Relaxed structures: amorphous Zn55Ga25W20 oxide

A learned potential made each cell by melting and quenching, and DFT then relaxed it at 0 K.

A cell of the glass, with its volume free (Ga10O61W8Zn22), relaxed in r2SCAN+rVV10:
101
Lattice="10.9671 0 0 0 10.9671 0 0 0 10.9671" pbc="T T T"
O 4.122 1.052 0.046
O 8.349 9.125 0.054
Zn 7.927 0.048 0.171
O 1.739 2.335 0.164
Ga 10.004 8.575 0.541
Zn 5.712 2.198 0.554
O 9.534 0.811 0.866
O 9.975 3.626 0.901
W 0.836 3.705 0.905
O 9.479 6.749 0.993
O 3.825 6.216 1.054
Zn 5.277 4.962 1.181
O 1.655 10.466 1.227
O 6.196 10.55 1.257
Zn 2.773 0.984 1.471
O 7.62 2.421 1.543
O 7.062 5.668 2.067
O 5.005 3.372 2.226
O 5.204 7.94 2.184
W 9.316 1.877 2.324
O 10.369 8.965 2.315
O 1.746 4.278 2.39
W 8.424 6.729 2.42
O 2.031 7.719 2.547
O 0.207 2.178 2.56
Ga 1.171 9.416 2.597
Ga 6.246 9.371 2.607
W 3.71 7.145 2.918
O 7.809 8.384 2.984
O 3.56 1.241 3.195
Zn 6.755 3.339 3.195
Zn 3.492 3.367 3.445
O 8.87 0.607 3.496
O 8.886 3.369 3.512
O 9.365 6.04 3.728
Zn 9.3 9.759 3.738
O 4.03 5.566 3.789
Zn 0.64 3.542 3.901
O 5.852 10.159 4.17
O 1.11 10.191 4.282
Ga 4.948 0.81 4.379
O 3.893 8.167 4.399
Zn 2.176 0.772 4.595
O 6.176 2.08 4.641
O 2.132 2.701 4.916
O 6.886 4.666 4.87
Ga 8.917 4.559 5.019
Zn 5.46 5.909 5.322
O 10.816 4.357 5.401
O 9.507 9.043 5.459
Zn 0.408 9.043 5.639
Ga 5.008 9.255 5.631
O 3.788 10.935 5.632
O 6.223 7.694 5.885
Zn 8.103 7.992 6.013
Ga 6.555 3.209 6.089
O 8.537 3.094 6.248
O 8.974 6.061 6.29
O 4.701 3.553 6.44
Zn 0.159 5.992 6.411
Zn 0.98 3.034 6.519
O 1.217 7.598 6.459
O 4.257 6.058 6.932
O 6.272 10.274 6.852
O 1.94 5.068 7.032
O 10.677 1.76 7.177
O 3.977 8.741 7.198
Ga 2.809 7.254 7.274
Zn 3.226 10.581 7.478
O 6.857 2.094 7.581
W 3.444 4.181 7.572
W 8.983 1.983 7.714
O 7.084 4.989 7.705
Zn 5.527 7.544 7.763
O 2.428 2.702 7.979
O 8.448 0.308 8.162
W 8.58 5.99 8.247
O 8.005 7.715 8.229
W 6.292 0.402 8.303
O 4.598 0.947 8.277
O 10.447 5.897 8.347
O 2.055 10.811 8.899
O 2.598 7.038 9.121
O 9.065 2.97 9.173
O 4.054 4.507 9.2
Zn 5.965 4.978 9.278
O 5.929 9.745 9.39
Zn 2.766 1.505 9.536
Zn 0.76 6.603 9.644
O 5.603 6.968 9.643
O 8.36 5.546 9.962
Zn 7.092 8.251 9.967
O 6.743 1.09 10.056
Ga 3.885 7.235 10.442
O 0.402 8.331 10.393
Zn 1.82 9.647 10.382
O 1.08 5.025 10.749
O 6.278 3.959 10.806
Zn 8.225 3.709 10.889
O 3.668 8.994 10.925
Ga 4.914 10.328 10.878

A cell of the glass, with its volume free (Ga10O61W8Zn22), relaxed in r2SCAN+rVV10:
101
Lattice="10.8944 0 0 0 10.8944 0 0 0 10.8944" pbc="T T T"
O 4.927 0.535 0.051
O 7.34 4.021 0.094
O 1.603 9.36 0.133
W 4.026 2.054 0.272
Zn 9.417 6.311 0.294
O 9.515 10.247 0.407
Zn 0.772 3.093 0.558
O 10.001 4.466 0.6
Zn 8.283 8.695 0.802
O 7.731 1.414 0.897
W 8.703 3.17 0.962
Zn 0.469 8.384 1.433
Zn 6.198 0.228 1.47
W 5.212 7.46 1.509
O 10.308 2.043 1.629
O 4.762 3.056 1.557
O 6.663 9.234 1.574
O 1.372 6.604 1.792
O 9.639 7.627 1.756
O 3.1 1.041 1.865
Zn 2.533 10.091 1.882
Ga 10.024 0.261 1.981
O 4.255 6.009 2.007
O 4.134 8.854 1.996
O 1.812 3.731 2.307
O 6.722 6.821 2.335
O 0.564 10.155 2.509
O 8.366 3.734 2.612
Zn 4.849 4.392 2.947
W 1.406 5.406 3.095
Ga 2.595 2.169 3.177
O 5.72 0.026 3.426
Zn 7.342 9.581 3.423
O 8.849 10.861 3.457
O 10.625 5.56 3.657
Zn 9.768 7.45 3.718
O 2.656 9.612 3.898
O 6.302 4.798 4.106
Ga 4.478 9.684 4.061
O 4.067 2.882 4.165
O 2.603 6.205 4.174
Ga 6.603 6.712 4.255
Ga 7.852 3.834 4.396
O 8.022 8.046 4.401
Zn 1.035 10.608 4.445
Zn 5.612 1.66 4.489
O 7.534 2.023 4.483
O 5.246 8.022 4.604
O 1.911 1.455 4.686
O 10.164 2.183 4.713
O 0.305 8.179 4.782
Zn 2.204 8.029 4.884
O 1.495 4.14 5.103
W 9.038 0.869 5.201
Ga 10.719 3.703 5.71
O 9.023 4.508 5.655
O 10.368 10.589 5.723
Ga 2.896 2.921 5.773
O 4.466 10.118 5.913
O 6.77 6.31 6.075
O 7.528 10.582 6.074
Zn 2.491 5.737 6.312
Zn 7.448 8.521 6.311
O 5.823 1.841 6.448
Ga 4.678 8.365 6.534
Zn 10.525 8.568 6.468
O 3.785 4.394 6.581
O 3.056 7.575 6.565
Zn 5.454 5.112 6.706
O 8.724 1.66 6.869
Zn 8.363 5.825 7.042
O 8.973 7.721 7.211
Zn 3.771 0.323 7.277
O 2.803 1.9 7.302
O 0.819 6.048 7.316
W 6.826 0.835 7.548
O 0.122 3.383 7.519
O 6.058 8.31 7.703
Zn 9.252 2.887 8.292
O 5.481 0.062 8.352
O 6.392 5.229 8.441
O 0.037 8.988 8.405
O 2.752 9.933 8.434
Zn 1.568 2.429 8.622
O 9.247 4.963 8.603
O 7.202 2.273 8.737
W 0.151 5.332 8.799
O 8.152 10.607 8.8
Zn 8.883 8.773 8.851
Zn 6.478 7.081 9.137
O 0.615 0.692 9.213
W 1.248 9.949 9.324
Ga 6.32 3.751 9.461
O 1.222 4.18 9.7
O 4.658 3.062 9.769
O 0.076 6.692 9.942
O 9.488 2.318 10.119
O 8.179 7.498 10.143
Ga 8.684 0.661 10.263
O 2.285 2.1 10.594
O 5.276 7.315 10.651

A cell of the glass, with its volume free (Ga10O61W8Zn22), relaxed in r2SCAN+rVV10:
101
Lattice="11.0376 0 0 0 11.0376 0 0 0 11.0376" pbc="T T T"
O 10.346 10.936 0.037
O 9.773 4.47 0.093
O 10.821 7.972 0.056
Zn 9.623 6.445 0.193
O 6.413 4.633 0.502
W 0.134 3.334 0.625
O 3.813 6.675 0.58
Zn 1.83 6.49 0.678
O 1.292 4.643 0.813
O 3.507 0.704 0.951
W 5.573 6.138 0.982
Ga 10.834 9.528 1.094
Zn 4.474 9.891 1.094
O 6.706 7.43 1.253
O 1.036 2.075 1.563
O 9.701 2.781 1.897
O 6.009 10.779 1.938
O 1.369 9.841 2.014
O 9.18 6.418 2.174
Zn 2.022 0.649 2.304
O 9.392 9.231 2.324
O 1.556 6.875 2.553
O 4.105 8.772 2.575
O 5.198 5.832 2.78
Ga 2.328 8.489 2.889
O 5.422 2.409 3.078
W 6.191 0.825 3.335
W 8.913 7.776 3.27
O 7.934 1.134 3.579
W 9.682 3.272 3.637
Zn 5.273 7.7 3.644
O 3.068 3.951 3.727
Zn 1.799 5.352 3.693
Zn 5.006 4.187 3.784
O 10.979 4.453 3.85
O 7.257 7.797 4.039
O 8.145 4.018 4.054
O 2.568 0.828 4.167
O 10.097 7.64 4.572
O 2.214 8.728 4.715
O 5.573 0.051 4.83
O 10.043 2.007 4.879
Ga 2.817 2.561 4.862
Ga 2.123 10.454 5.326
Zn 0.739 7.657 5.435
Zn 8.445 0.928 5.491
O 5.783 4.628 5.579
O 4.941 7.417 5.567
O 1.724 5.977 5.664
O 0.398 10.679 5.786
O 4.332 2.532 5.956
Zn 6.809 6.85 6.009
O 1.551 2.888 6.13
Zn 7.89 4.057 6.083
O 8.596 10.174 6.059
Zn 0.362 1.488 6.286
O 8.371 5.85 6.305
Zn 0.776 4.576 6.535
O 7.581 2.245 6.612
Zn 3.308 6.686 6.596
Zn 4.762 9.007 6.592
Zn 4.784 0.818 6.656
O 3.26 10.522 6.787
W 5.114 3.925 7.166
Zn 10.243 10.15 7.152
O 0.937 8.113 7.307
O 10.218 4.057 7.441
Ga 7.439 9.847 7.402
O 3.74 4.971 7.57
O 7.081 8.05 7.609
O 5.657 10.385 7.625
O 10.574 1.026 8.02
Zn 9.225 5.766 7.968
O 3.655 8.125 8.014
O 6.477 4.536 8.127
O 5.304 2.244 8.224
Ga 7.147 1.835 8.412
Ga 10.034 2.693 8.625
Ga 3.065 9.984 8.626
O 7.858 0.134 8.695
O 9.928 9.041 8.73
O 10.824 6.334 8.921
W 0.456 7.991 9.029
O 2.983 0.85 9.194
O 8.373 2.772 9.416
Ga 7.109 7.51 9.395
O 1.386 9.784 9.353
Zn 0.581 0.483 9.671
O 8.342 6.195 9.724
Zn 6.025 10.308 9.717
Ga 3.901 7.556 9.819
O 5.548 6.712 9.941
O 2.018 7.275 9.927
O 0.335 2.543 10.003
Zn 8.902 10.208 10.094
O 4.224 9.46 10.204
Zn 7.841 4.356 10.32
O 7.365 9.087 10.289
O 5.815 1.089 10.438
W 4.07 1.582 10.479
O 3.802 3.266 10.675

A cell of the glass, with its volume free (Ga10O61W8Zn22), relaxed in r2SCAN+rVV10:
101
Lattice="10.838 0 0 0 10.838 0 0 0 10.838" pbc="T T T"
O 0.293 1.265 0.095
O 10.458 3.919 0.123
Zn 8.195 7.428 0.231
O 3.175 0.641 0.263
Ga 1.955 2.029 0.26
O 8.182 2.209 0.436
O 4.064 4.903 0.518
Zn 5.867 5.692 0.499
Zn 6.123 9.159 0.732
O 1.506 9.35 0.729
O 5.484 2.2 0.932
W 0.418 7.851 0.936
O 7.922 9.096 1.249
Zn 2.781 6.11 1.411
W 3.302 9.638 1.362
O 8.62 6.033 1.542
O 2.082 3.131 1.736
Zn 4.221 3.38 1.773
O 3.533 7.992 1.938
O 4.975 10.279 1.898
Zn 0.364 4.317 1.99
O 0.606 6.304 1.978
Zn 6.226 1.049 2.195
O 10.416 8.74 2.318
O 6.208 5.443 2.433
Ga 8.815 9.813 2.649
O 9.434 3.777 2.734
W 8.019 5.01 2.871
O 2.368 10.437 2.872
O 10.382 0.587 2.952
O 7.734 0.537 3.186
O 3.125 5.565 3.232
Zn 8.847 2.088 3.637
O 4.338 2.78 3.62
O 7.204 3.37 3.647
Zn 2.508 3.26 3.806
Zn 4.87 6.126 3.769
W 0.974 0.177 3.936
O 0.907 4.328 4.136
O 8.377 5.988 4.333
Ga 1.735 5.977 4.414
O 8.549 9.163 4.35
O 5.148 7.891 4.502
O 1.534 1.694 4.626
Ga 5.688 3.309 4.737
Zn 9.593 7.668 4.747
O 0.599 7.355 4.828
O 5.763 10.582 5.237
Zn 7.691 10.64 5.176
O 5.538 5.09 5.293
O 0.35 10.103 5.322
O 9.497 1.995 5.525
Zn 10.75 3.421 5.532
O 3.032 9.742 5.501
W 4.746 9.195 5.637
O 2.718 6.309 5.993
Zn 7.263 5.779 6.077
O 6.196 2.351 6.215
Zn 1.594 8.146 6.249
O 8.688 7.33 6.59
Zn 10.29 0.405 6.891
Zn 8.115 2.524 6.92
O 3.521 3.299 6.918
Zn 4.303 5.387 6.86
O 8.194 0.273 7.054
O 0.73 3.997 7.126
O 8.169 4.422 7.159
O 5.092 8.714 7.316
O 1.156 1.083 7.49
Zn 1.583 5.621 7.506
Zn 2.442 10.564 7.464
Ga 4.969 2.281 7.59
Ga 1.899 2.729 7.701
O 6.052 6.037 7.789
O 10.139 9.409 7.833
O 2.191 8.78 7.901
O 0.174 6.834 7.966
O 4.109 0.658 8.064
W 9.512 7.759 8.132
O 3.235 5.824 8.612
O 7.639 8.917 8.612
O 6.852 1.673 8.738
O 9.551 2.51 8.667
Ga 7.462 5.124 8.68
Zn 6.029 7.714 8.731
W 7.65 10.756 8.835
O 5.041 3.3 9.164
O 8.478 6.589 9.245
Zn 2.766 7.713 9.3
O 2.247 3.067 9.565
Ga 3.609 4.351 9.638
Ga 4.344 0.07 9.76
O 9.007 0.178 9.858
O 6.144 10.519 10.043
Ga 6.5 2.729 10.336
W 9.77 2.377 10.413
O 7.087 4.498 10.351
O 10.098 8.007 10.425
O 3.86 9.165 10.388
O 6.149 7.446 10.66
O 1.828 6.956 10.775

A cell of the glass, with its volume free (Ga10O61W8Zn22), relaxed in r2SCAN+rVV10:
101
Lattice="11.1721 0 0 0 11.1721 0 0 0 11.1721" pbc="T T T"
O 1.271 1.333 0.105
O 10.432 5.344 0.077
W 6.357 6.561 0.071
O 3 9.581 0.098
Ga 4.245 4.139 0.277
Zn 1.259 5.524 0.485
Zn 4.855 9.566 0.708
O 6.679 8.751 0.876
O 6.666 1.607 1.202
Ga 1.73 8.327 1.219
O 0.556 9.81 1.277
Zn 10.288 3.86 1.436
Zn 9.934 6.645 1.426
O 9.991 1.988 1.524
Zn 9.717 9.937 1.549
O 7.008 6.215 1.707
O 4.28 4.746 2.009
O 1.001 4.266 2.156
O 0.68 7.077 2.16
O 4.943 10.814 2.206
O 9.33 8.213 2.294
O 3.113 8.499 2.497
Zn 7.395 8.091 2.576
W 5.724 1.167 2.654
O 9.557 5.166 2.731
Ga 10.527 1.151 3.046
O 4.291 2.222 3.011
O 6.456 3.599 3.219
Zn 7.724 5.043 3.232
Zn 11.012 8.596 3.405
O 9.814 10.654 3.375
Ga 1.599 3.168 3.498
Zn 0.248 5.655 3.516
O 1.103 1.411 3.572
W 4.735 4.172 3.676
O 6.774 0.763 4.025
O 7.524 6.993 4.205
O 5.27 8.637 4.19
W 3.487 9.047 4.178
O 2.975 4.014 4.302
O 5.101 5.73 4.444
O 1.319 9.443 4.357
O 9.493 1.788 4.546
Zn 8.399 0.001 4.64
O 0.093 3.812 4.678
O 3.507 10.739 4.753
O 10.96 7.045 4.868
Zn 1.586 0.155 5.003
Zn 9.155 6.631 5.198
Ga 6 7.197 5.217
O 8.657 4.678 5.302
O 5.271 3.089 5.439
O 3.057 7.829 5.47
W 9.748 3.306 5.575
Zn 0.789 8.343 5.941
O 7.76 9.863 5.899
O 2.768 2.152 6.29
O 0.775 0.476 6.741
W 4.425 2.378 6.834
O 8.337 2.361 6.755
O 10.317 9.342 6.752
O 8.363 7.232 6.888
O 5.473 7.262 6.896
O 10.569 3.394 7.19
W 8.647 8.964 7.17
Ga 3.752 7.742 7.253
Zn 1.005 2.248 7.398
O 5.117 0.807 7.493
O 1.733 8.855 7.539
O 4.365 3.617 8.094
Ga 1.398 10.583 8.084
O 2.715 6.568 8.295
W 8.629 2.777 8.523
O 4.192 9.002 8.567
O 8.695 4.512 8.848
Zn 2.804 4.741 8.774
Zn 0.998 7.496 8.85
O 8.169 9.602 8.802
Ga 4.512 10.761 8.802
O 1.699 3.148 8.87
O 2.812 0.39 9.041
O 10.292 7.634 9.033
O 9.943 1.867 9.315
O 7.161 2.219 9.329
O 0.441 10.38 9.639
Zn 9.457 6.055 9.684
Zn 10.02 9.331 9.857
Zn 3.309 7.936 9.977
Ga 2.488 2.048 10.079
O 7.684 6.948 10.142
O 5.624 10.839 10.286
Zn 5.885 1.593 10.595
Zn 7.364 9.975 10.623
O 2.74 4.769 10.727
O 5.839 4.88 10.776
O 1.609 7.355 10.788
O 4.14 2.368 10.9
Zn 10.39 1.111 11.008
O 4.754 7.381 11.101
O 9.167 10.627 11.073
Ga 1.555 10.705 11.128

A cell of the glass, with its volume free (Ga10O61W8Zn22), relaxed in r2SCAN+rVV10:
101
Lattice="10.8377 0 0 0 10.8377 0 0 0 10.8377" pbc="T T T"
O 8.487 7.549 0.224
O 7.673 1.364 0.354
Zn 10.824 3.885 0.367
Zn 1.099 6.832 0.507
O 0.604 8.735 0.488
O 4.888 1.536 0.836
O 3.137 9.519 0.901
O 1.64 0.978 1.021
Ga 3.469 5.005 1.107
O 3.018 6.91 1.209
O 7.431 9.746 1.348
W 4.37 8.178 1.532
O 9.912 0.088 1.567
O 7.964 4.925 1.665
Ga 7.732 6.75 1.736
Zn 3.637 0.439 1.782
Zn 6.364 3.79 1.76
O 1.887 4.351 1.792
W 8.207 0.383 1.917
Zn 0.999 10.147 1.854
O 0.062 6.26 2.079
O 5.893 7.124 2.091
O 10.536 3.378 2.243
O 4.707 4.507 2.315
Zn 1.519 2.421 2.416
O 4.979 9.763 2.427
O 7.348 2.217 2.723
Zn 8.763 3.737 3.022
Zn 10.285 7.941 3.021
O 2.824 1.291 3.291
O 8.508 7.506 3.261
W 0.666 4.986 3.352
O 0.95 8.973 3.41
O 3.921 7.712 3.528
O 8.213 0.088 3.727
Zn 5.052 5.888 3.656
O 1.648 6.246 4.173
Ga 4.935 9.467 4.243
O 1.429 3.556 4.347
O 6.861 4.948 4.344
O 9.91 5.036 4.256
Ga 2.262 8.079 4.394
Ga 7.169 1.471 4.462
Zn 8.338 6.175 4.638
O 5.669 0.285 4.703
Ga 2.41 0.641 4.899
O 8.903 2.473 4.994
O 3.167 9.796 4.976
O 0.613 0.893 5.33
O 4.326 4.92 5.316
O 5.575 8.323 5.525
Zn 2.753 3.671 5.73
Ga 5.994 4.217 5.762
O 6.267 2.383 5.873
W 10.243 1.985 6.11
O 3.252 1.722 6.224
Ga 5.042 1.021 6.267
O 2.408 7.67 6.271
O 7.841 6.65 6.448
O 7.785 9.479 6.472
O 0.061 9.051 6.603
Zn 3.605 6.103 6.74
W 6.824 8.03 6.924
Zn 3.84 8.857 6.935
O 0.143 3.309 6.973
O 0.387 6.065 7.155
O 9.476 1.038 7.41
O 4.574 10.527 7.449
O 2.726 4.55 7.474
O 6.117 4.474 7.608
W 0.749 7.725 7.624
Zn 9.343 9.83 7.557
O 4.932 7.28 7.659
Zn 3.127 0.801 8.136
Zn 0.934 4.53 8.442
O 7.142 8.151 8.667
O 2.152 8 8.807
O 4.53 2.039 8.914
O 7.312 2.233 8.853
O 10.221 7.866 8.863
Zn 3.509 3.718 9.049
O 8.821 4.597 8.984
O 1.647 0.146 9.061
W 7.069 4.317 9.141
O 8.919 10.294 9.416
Ga 8.804 1.294 9.531
Zn 4.851 6.681 9.483
O 1.778 3.142 9.715
Zn 9.377 6.31 9.843
O 6.028 10.667 9.804
O 6.637 5.86 9.881
Zn 2.055 9.411 10.131
Ga 1.094 1.518 10.175
W 5.832 1.535 10.158
O 10.214 2.202 10.195
O 3.866 5.196 10.179
O 0.302 5.484 10.164
Zn 7 9.003 10.368
O 6.21 3.484 10.626
Zn 9.758 9.03 10.555
O 5.161 8.165 10.727
